Relaxed surfaces of AuPdZr2Pt6 (C2/m)

Miller indices refer to the conventional cell with roughly a = 9.8 Å, b = 5.6 Å, c = 23.1 Å, beta = 90.0°. A slab's termination, or an adsorbate's site, needn't be the most stable one. Unless it was free, the lattice is the bulk crystal's, which may come from another functional.

A (001) slab (4 Au, 4 Pd, 24 Pt and 8 Zr atoms), relaxed in PBEsol:
40
Lattice="5.6409 0 0 -2.8147 4.8885 0 0 0 35.848" pbc="T T F"
Au 4.141 0.867 7.523
Au -0.091 3.314 7.462
Pd 1.311 0.868 7.611
Pd 2.728 3.319 7.611
Zr 5.612 0.017 9.84
Pt 2.778 0.022 9.87
Pt 1.372 2.468 9.872
Pt 4.193 2.47 9.87
Zr 2.775 1.657 12.085
Pt -0.044 1.687 12.161
Pt -1.428 4.087 12.158
Pt 1.342 4.085 12.161
Zr 5.592 0.028 14.398
Pt 2.773 0.034 14.479
Pt 1.369 2.469 14.477
Pt 4.18 2.469 14.479
Pt 1.361 0.843 16.773
Pt 4.183 0.843 16.774
Zr -0.046 3.288 16.77
Pt 2.775 3.288 16.773
Pt -0.047 1.658 19.075
Zr 2.773 1.658 19.078
Pt -1.456 4.103 19.074
Pt 1.366 4.102 19.075
Pt 2.769 0.023 21.369
Pt 1.358 2.476 21.371
Pt 4.188 2.477 21.369
Zr 5.591 0.029 21.45
Pt 1.385 0.86 23.687
Pt 4.156 0.859 23.69
Pt 2.772 3.259 23.687
Zr -0.048 3.289 23.763
Pt 2.764 0.035 25.978
Zr 5.571 0.04 26.008
Pt 1.356 2.477 25.976
Pt 4.175 2.476 25.978
Pd 0 1.627 28.237
Pd 1.416 4.077 28.237
Au -1.413 4.078 28.325
Au 2.819 1.632 28.386
